Relaxed point defects in MgHfN2 (I41/amd)

Each is one defect in a periodic cell, named by the atoms that it adds and removes. Nearby atoms may have rearranged, and its site needn't be the most stable one. Unless it was free, the lattice is the bulk crystal's, which may come from another functional.

Fe in place of one Hf atom (FeHf19Mg20N40, charge +2, atomic moments summing to 2.2 μB), loosely relaxed in r2SCAN:
80
Lattice="-8.8368 4.4184 0 -4.4184 -8.8368 0 4.4184 0 9.1421" pbc="T T T"
N -11.052 -1.114 1.05
N -6.624 -1.112 1.041
N -6.616 -5.53 1.051
Hf -11.065 -3.324 1.144
Hf -6.608 -3.32 1.113
Hf -2.205 -3.316 1.128
Mg -8.839 -1.118 1.138
Mg -4.413 -1.1 1.149
N -2.2 -1.101 1.057
Hf -6.647 1.093 1.14
N -6.635 3.316 1.053
Mg -8.838 -5.528 1.169
Mg -4.411 -5.528 1.164
Mg 0.001 -1.104 1.23
N -8.836 1.087 1.238
Hf -2.159 1.1 1.207
N -8.847 -3.326 1.256
N -4.42 -3.319 1.251
N -4.415 1.099 1.252
N -4.409 -7.73 1.404
N -6.632 -3.337 3.337
N -2.22 -3.33 3.334
N -6.622 1.095 3.334
N -2.324 -7.724 3.364
Fe -4.318 -7.605 3.429
Mg -6.617 -5.555 3.421
Mg -2.207 -5.528 3.413
Hf -8.783 -3.325 3.421
Hf -0.022 -3.325 3.431
Hf -4.405 -3.246 3.43
Mg -6.638 -1.104 3.42
Mg -2.176 -1.077 3.43
Hf -4.451 1.112 3.415
N -2.204 1.106 3.364
Mg -6.664 3.32 3.42
N -4.406 -5.666 3.48
N -8.852 -5.524 3.514
N -8.84 -1.122 3.514
N -4.422 -1.133 3.513
N 0.002 -1.134 3.491
N 0.01 1.12 5.436
N -8.84 -3.319 5.6
N -4.42 -3.33 5.587
N -0.004 -3.314 5.609
Hf 0.006 -1.066 5.642
N -4.428 1.098 5.604
Mg -2.199 1.109 5.624
Mg -2.214 -7.729 5.651
Hf -4.41 -5.54 5.711
Mg -6.619 -3.324 5.694
Mg -2.211 -3.317 5.715
Hf -8.834 -1.1 5.704
Hf -4.419 -1.084 5.731
Mg -6.638 1.108 5.717
Hf -4.426 3.307 5.703
N -6.625 -5.533 5.794
N -2.216 -5.538 5.8
N -6.63 -1.116 5.811
N -2.207 -1.096 5.794
N 2.199 -1.094 5.797
N -4.415 -5.556 7.88
N -0.002 -5.538 7.894
Mg -8.838 -3.324 7.876
N -4.42 -1.115 7.893
N 0.009 -1.071 7.874
N -4.413 3.318 7.883
Hf -6.639 -5.539 8.001
Hf -2.205 -5.547 8.006
Mg -4.421 -3.328 8.002
Mg 0.002 -3.308 7.963
Hf -6.637 -1.114 8.005
Hf -2.193 -1.097 7.988
Hf 2.207 -1.088 8.004
Mg -4.423 1.105 7.998
N -2.187 -7.736 8.12
N -6.649 -3.325 8.11
N -2.208 -3.319 8.089
N 2.203 -3.316 8.095
N -2.201 1.1 8.103
Mg 0.011 1.103 8.143

Fe in place of one Hf atom (FeHf19Mg20N40, charge +4, atomic moments summing to 3.7 μB), loosely relaxed in r2SCAN:
80
Lattice="-8.8368 4.4184 0 -4.4184 -8.8368 0 4.4184 0 9.1421" pbc="T T T"
N -11.052 -1.112 1.049
N -6.625 -1.111 1.036
N -6.617 -5.532 1.053
Hf -11.066 -3.319 1.143
Hf -6.61 -3.318 1.116
Hf -2.209 -3.313 1.13
Mg -8.84 -1.115 1.137
N -2.2 -1.102 1.052
Hf -6.644 1.097 1.139
N -6.635 3.316 1.051
Mg -8.839 -5.525 1.167
Mg -4.412 -5.527 1.174
N -4.421 -3.32 1.248
Mg -4.414 -1.101 1.155
Mg 0.001 -1.1 1.227
N -8.838 1.091 1.241
N -4.418 1.098 1.249
Hf -2.156 1.102 1.207
N -8.849 -3.324 1.259
N -4.406 -7.731 1.407
N -6.635 -3.336 3.335
N -2.217 -3.324 3.33
N -6.624 1.099 3.332
N -2.331 -7.72 3.366
Fe -4.302 -7.626 3.428
Mg -6.615 -5.559 3.42
Mg -2.209 -5.528 3.413
Hf -8.786 -3.327 3.423
Hf -4.41 -3.253 3.431
Hf -0.019 -3.325 3.431
Mg -6.636 -1.106 3.419
Mg -2.177 -1.079 3.428
Hf -4.445 1.107 3.419
N -2.216 1.106 3.362
Mg -6.661 3.317 3.415
N -4.405 -5.66 3.481
N -8.857 -5.519 3.516
N -8.841 -1.112 3.515
N -4.424 -1.129 3.513
N 0.005 -1.111 3.491
N 0.013 1.116 5.432
N -8.838 -3.317 5.601
N -4.418 -3.333 5.587
N -0.003 -3.313 5.606
Hf 0.006 -1.067 5.647
N -4.429 1.097 5.603
Mg -2.199 1.107 5.625
Mg -2.212 -7.731 5.658
Hf -4.412 -5.548 5.701
Mg -6.618 -3.325 5.699
Mg -2.21 -3.316 5.714
Hf -8.835 -1.105 5.701
Hf -4.421 -1.094 5.722
Mg -6.637 1.108 5.717
Hf -4.423 3.303 5.7
N -6.626 -5.538 5.798
N -2.215 -5.541 5.804
N -6.632 -1.117 5.813
N -2.208 -1.099 5.793
N 2.201 -1.097 5.799
N -4.416 -5.553 7.88
N 0 -5.537 7.891
Mg -8.836 -3.324 7.884
N -4.418 -1.111 7.889
N 0.006 -1.07 7.871
N -4.417 3.319 7.882
Hf -6.635 -5.537 8.003
Hf -2.206 -5.545 8.01
Mg -4.421 -3.329 7.997
Mg 0.001 -3.309 7.968
Hf -6.635 -1.113 8.009
Hf -2.196 -1.098 7.987
Hf 2.207 -1.091 8.006
Mg -4.422 1.104 8
N -2.188 -7.738 8.122
N -6.648 -3.325 8.112
N -2.208 -3.321 8.089
N 2.202 -3.316 8.095
N -2.203 1.099 8.104
Mg 0.012 1.104 8.135

Fe in place of one Hf atom (FeHf19Mg20N40, charge -1, atomic moments summing to 3 μB), loosely relaxed in r2SCAN:
80
Lattice="-8.8368 4.4184 0 -4.4184 -8.8368 0 4.4184 0 9.1421" pbc="T T T"
N -6.625 -1.105 1.033
N -6.618 -5.528 1.053
Hf -6.622 -3.314 1.132
Hf -2.21 -3.308 1.135
N -11.055 -1.111 1.054
Mg -8.837 -1.114 1.129
N -2.203 -1.101 1.05
N -6.635 3.313 1.055
Mg -8.833 -5.523 1.16
Mg -4.417 -5.531 1.224
Hf -11.07 -3.324 1.218
N -8.827 -3.322 1.227
N -4.415 -3.303 1.225
Mg -4.415 -1.102 1.159
Mg 0 -1.1 1.222
N -8.84 1.09 1.223
Hf -6.638 1.099 1.151
N -4.426 1.104 1.234
Hf -2.167 1.105 1.233
N -4.418 -7.738 1.424
N -10.974 -3.318 3.339
N -6.623 -3.309 3.318
N -2.209 -3.316 3.321
N -6.631 1.095 3.321
N -2.276 1.101 3.349
Fe -4.424 -7.737 3.426
Mg -6.601 -5.551 3.427
Mg -2.233 -5.554 3.417
Hf -8.834 -3.323 3.424
Hf -4.411 -3.318 3.426
Hf -0.014 -3.317 3.424
Mg -6.628 -1.109 3.423
Mg -2.188 -1.084 3.433
Hf -4.42 1.104 3.424
Mg -6.653 3.332 3.423
N -8.834 -5.529 3.524
N -4.422 -5.463 3.509
N 0.001 -1.173 3.506
N -8.825 -1.111 3.524
N -4.43 -1.107 3.526
N 0 1.102 5.425
Mg -2.216 -7.733 5.59
Hf -4.413 -5.558 5.635
N -8.822 -3.321 5.622
N -4.416 -3.313 5.622
N -0.003 -3.322 5.619
Hf 0.009 -1.069 5.632
N -4.432 1.105 5.625
Mg -2.204 1.105 5.626
Mg -6.618 -3.321 5.692
Mg -2.211 -3.318 5.716
Hf -8.832 -1.098 5.697
Hf -4.425 -1.112 5.71
Mg -6.634 1.107 5.718
Hf -4.416 3.302 5.699
N -6.62 -5.535 5.797
N -2.209 -5.542 5.795
N -6.627 -1.111 5.811
N -2.205 -1.098 5.791
N 2.208 -1.096 5.792
N -4.416 -5.552 7.891
N -0.001 -5.542 7.897
Mg -8.837 -3.322 7.891
N -4.422 -1.11 7.902
N 0.003 -1.073 7.881
N -4.419 3.322 7.893
Hf -2.215 -5.552 7.995
Hf -6.621 -5.523 7.999
Mg -4.419 -3.33 7.998
Mg 0 -3.313 7.984
Hf -6.64 -1.131 8.01
Hf -2.195 -1.096 7.977
Hf 2.198 -1.082 7.994
Mg -4.423 1.104 7.994
N -2.193 -7.736 8.121
N -6.644 -3.325 8.107
N -2.202 -3.319 8.079
N 2.201 -3.315 8.09
N -2.203 1.101 8.092
Mg 0.007 1.105 8.123

Fe in place of one Hf atom (FeHf19Mg20N40, charge +1, atomic moments summing to 3 μB), loosely relaxed in r2SCAN:
80
Lattice="-8.8368 4.4184 0 -4.4184 -8.8368 0 4.4184 0 9.1421" pbc="T T T"
N -6.625 -1.107 1.041
N -6.617 -5.53 1.053
Hf -6.616 -3.318 1.116
Hf -2.209 -3.313 1.124
N -11.055 -1.112 1.054
Mg -8.84 -1.116 1.133
N -2.201 -1.102 1.055
Hf -6.646 1.1 1.132
N -6.635 3.314 1.054
Mg -8.834 -5.524 1.165
Mg -4.416 -5.529 1.201
Hf -11.073 -3.323 1.166
N -4.42 -3.314 1.245
Mg -4.413 -1.102 1.159
Mg 0 -1.103 1.204
N -8.833 1.097 1.245
Hf -2.162 1.102 1.179
N -8.845 -3.322 1.25
N -4.406 1.102 1.26
N -4.417 -7.736 1.403
N -6.636 -3.325 3.332
N -2.212 -3.318 3.331
N -6.619 1.108 3.334
Fe -4.426 -7.72 3.427
N -2.266 -7.737 3.358
Mg -6.606 -5.544 3.428
Mg -2.229 -5.548 3.418
Hf -8.801 -3.328 3.416
Hf -4.406 -3.274 3.43
Hf -0.022 -3.349 3.433
Mg -6.63 -1.109 3.423
Mg -2.187 -1.089 3.433
Hf -4.46 1.112 3.422
N -2.139 1.102 3.366
Mg -6.653 3.33 3.424
N -4.419 -5.597 3.487
N -8.835 -5.531 3.513
N -8.838 -1.103 3.508
N -4.417 -1.119 3.511
N -0.001 -1.062 3.488
N 0.003 1.105 5.44
Mg -2.215 -7.733 5.616
N -8.834 -3.313 5.599
N -4.418 -3.328 5.594
N -0.002 -3.307 5.597
N -4.42 1.099 5.606
Mg -2.201 1.104 5.647
Hf -4.414 -5.555 5.687
Hf 0.001 -5.521 5.713
Mg -6.617 -3.323 5.687
Mg -2.211 -3.316 5.709
Hf -4.423 -1.1 5.728
Hf 0.005 -1.072 5.677
Mg -6.635 1.109 5.713
Hf -4.417 3.302 5.709
N -6.623 -5.534 5.797
N -2.214 -5.539 5.797
N -6.628 -1.11 5.807
N -2.205 -1.097 5.795
N 2.206 -1.096 5.796
N -4.416 -5.554 7.886
N -0.001 -5.536 7.888
Mg -8.838 -3.323 7.874
N -4.419 -1.113 7.895
N 0.005 -1.072 7.88
N -4.417 3.318 7.889
Hf -6.627 -5.526 7.998
Hf -2.212 -5.545 7.998
Mg -4.423 -3.33 7.999
Mg 0.001 -3.311 7.984
Hf -6.637 -1.12 8.009
Hf -2.197 -1.1 7.985
Hf 2.206 -1.092 7.997
Mg -4.422 1.104 7.998
N -2.187 -7.735 8.119
N -6.649 -3.322 8.107
N -2.206 -3.32 8.086
N 2.204 -3.314 8.093
N -2.2 1.102 8.099
Mg 0.01 1.103 8.137

Fe in place of one Hf atom (FeHf19Mg20N40, charge +3, atomic moments summing to 1.1 μB), loosely relaxed in r2SCAN:
80
Lattice="-8.8368 4.4184 0 -4.4184 -8.8368 0 4.4184 0 9.1421" pbc="T T T"
N -4.373 -7.75 1.021
Hf -10.869 -3.312 0.954
N -6.573 -5.539 1.077
Hf -6.542 -3.304 1.101
N -11.03 -1.129 1.076
N -6.605 -1.108 1.063
N -2.166 -1.097 1.067
Mg -8.805 3.249 1.134
N -6.613 3.343 1.092
Mg -8.819 -5.52 1.192
Mg -4.383 -5.455 1.169
Hf -2.179 -3.3 1.154
Mg -8.811 -1.102 1.168
Mg -4.401 -1.112 1.159
Hf -6.632 1.079 1.159
Hf -2.291 1.097 1.163
N -8.819 -3.317 1.31
N -4.401 -3.298 1.262
N -8.816 1.096 1.26
N -4.392 1.101 1.257
N -3.841 -7.69 2.214
N -2.187 -3.294 3.348
Mg -6.543 -5.568 3.427
Mg -2.231 -5.415 3.419
N -6.593 -3.31 3.366
Mg -2.181 -1.091 3.448
N -6.607 1.084 3.355
N -2.173 1.099 3.365
Mg -6.644 3.191 3.427
N -8.87 -5.485 3.514
Hf -8.585 -3.319 3.464
Hf -4.365 -3.291 3.468
Hf -0.008 -3.317 3.456
N -8.875 -1.132 3.514
Mg -6.587 -1.084 3.451
N -4.404 -1.105 3.535
Hf -4.418 1.089 3.466
N -4.403 -5.494 3.552
N -0.001 -1.074 3.558
Fe -0.25 1 3.741
N -8.843 -3.32 5.611
N -4.383 -3.307 5.643
N 0.015 -3.328 5.626
N -4.406 1.113 5.619
N 0.036 1.082 5.634
Hf -4.381 -5.559 5.665
Hf 0 -5.532 5.726
Mg -2.187 -3.31 5.737
Hf -4.389 -1.11 5.736
Hf 0.018 -1.108 5.728
Mg -6.616 1.101 5.715
Hf -4.412 3.312 5.722
N -2.198 -5.569 5.804
N -6.608 -5.536 5.821
Mg -6.566 -3.321 5.773
N -6.619 -1.112 5.82
N -2.191 -1.097 5.833
N 2.221 -1.082 5.81
Mg -2.227 1.098 5.75
Mg -2.19 -7.742 5.96
N -4.386 -5.537 7.912
N 0.027 -5.53 7.903
Mg -8.79 -3.319 7.933
Mg -4.359 -3.325 7.895
N -4.393 -1.094 7.909
N 0.029 -1.105 7.916
N -4.391 3.317 7.906
Hf -6.582 -5.577 7.972
Hf -2.201 -5.526 8.027
Mg 0.023 -3.312 7.981
Hf -2.188 -1.096 8.003
Hf 2.233 -1.113 8.024
Hf -6.606 -1.046 7.975
Mg -4.398 1.103 8.002
N -2.184 -7.736 8.134
N -6.56 -3.319 8.066
N -2.188 -3.322 8.114
N 2.23 -3.311 8.12
N -2.181 1.106 8.119
Mg 0.013 1.097 8.053
